Relaxed crystal structures

PbBiO2Cl (I4mm), relaxed in r2SCAN:
{"group": "I4mm", "cell": {"a": 3.935, "c": 12.671}, "sites": [["Bi", "2a", 0, 0, 0.339], ["Pb", "2a", 0, 0, 0.6442], ["O", "4b", 0, 0.5, 0.2514], ["Cl", "2a", 0, 0, 0.983]]}

PbHfO3 (R3m), relaxed in r2SCAN:
{"group": "R3m", "cell": {"a": 5.84, "c": 7.248}, "sites": [["Pb", "3a", 0, 0, 0.068], ["Hf", "3a", 0, 0, 0.5188], ["O", "9b", 0.4925, 0.5075, -0.01]]}

PbYO2Cl (I4mm), relaxed in r2SCAN:
{"group": "I4mm", "cell": {"a": 3.903, "c": 12.854}, "sites": [["Y", "2a", 0, 0, 0.344], ["Pb", "2a", 0, 0, 0.6642], ["O", "4b", 0, 0.5, 0.2636], ["Cl", "2a", 0, 0, 0.9697]]}

PbBiO2Br (P3m1), relaxed in r2SCAN:
{"group": "P3m1", "cell": {"a": 4.011, "c": 7.713}, "sites": [["Bi", "1b", "1/3", "2/3", 0.709], ["O", "1c", "2/3", "1/3", 0.6506], ["O", "1b", "1/3", "2/3", 0.4299], ["Pb", "1c", "2/3", "1/3", 0.3264], ["Br", "1a", 0, 0, 0.0078]]}

TlPbBO3 (P3), relaxed in r2SCAN:
{"group": "P3", "cell": {"a": 5.126, "c": 5.331}, "sites": [["Pb", "1b", "1/3", "2/3", 0.246], ["Tl", "1c", "2/3", "1/3", 0.7301], ["B", "1a", 0, 0, 0.0149], ["O", "3d", 0.2627, 0.2748, 0.0131]]}

RbPbBO3 (P3), relaxed in r2SCAN:
{"group": "P3", "cell": {"a": 5.348, "c": 4.992}, "sites": [["Pb", "1b", "1/3", "2/3", 0.28], ["Rb", "1c", "2/3", "1/3", 0.7239], ["B", "1a", 0, 0, 0.0621], ["O", "3d", 0.2369, 0.2754, 0.0562]]}

PbLaBiO4 (I4mm), relaxed in r2SCAN:
{"group": "I4mm", "cell": {"a": 4.023, "c": 15.84}, "sites": [["La", "2a", 0, 0, 0], ["Bi", "2a", 0, 0, 0.6665], ["Pb", "2a", 0, 0, 0.344], ["O", "4b", 0, 0.5, 0.1069], ["O", "4b", 0, 0.5, 0.9149]]}

PbBiO2Br (Amm2), relaxed in r2SCAN:
{"group": "Amm2", "cell": {"a": 3.941, "b": 3.984, "c": 14.553}, "sites": [["Bi", "2a", 0, 0, 0.0795], ["O", "2b", 0.5, 0, -0.0005], ["O", "2a", 0, 0, 0.5005], ["Pb", "2b", 0.5, 0, 0.4112], ["Br", "2b", 0.5, 0, 0.7028]]}

PbBiO2Br (P4mm), relaxed in r2SCAN:
{"group": "P4mm", "cell": {"a": 3.949, "c": 7.937}, "sites": [["Bi", "1a", 0, 0, 0.152], ["O", "2c", 0.5, 0, 0.0015], ["Pb", "1b", 0.5, 0.5, 0.8425], ["Br", "1b", 0.5, 0.5, 0.3678]]}
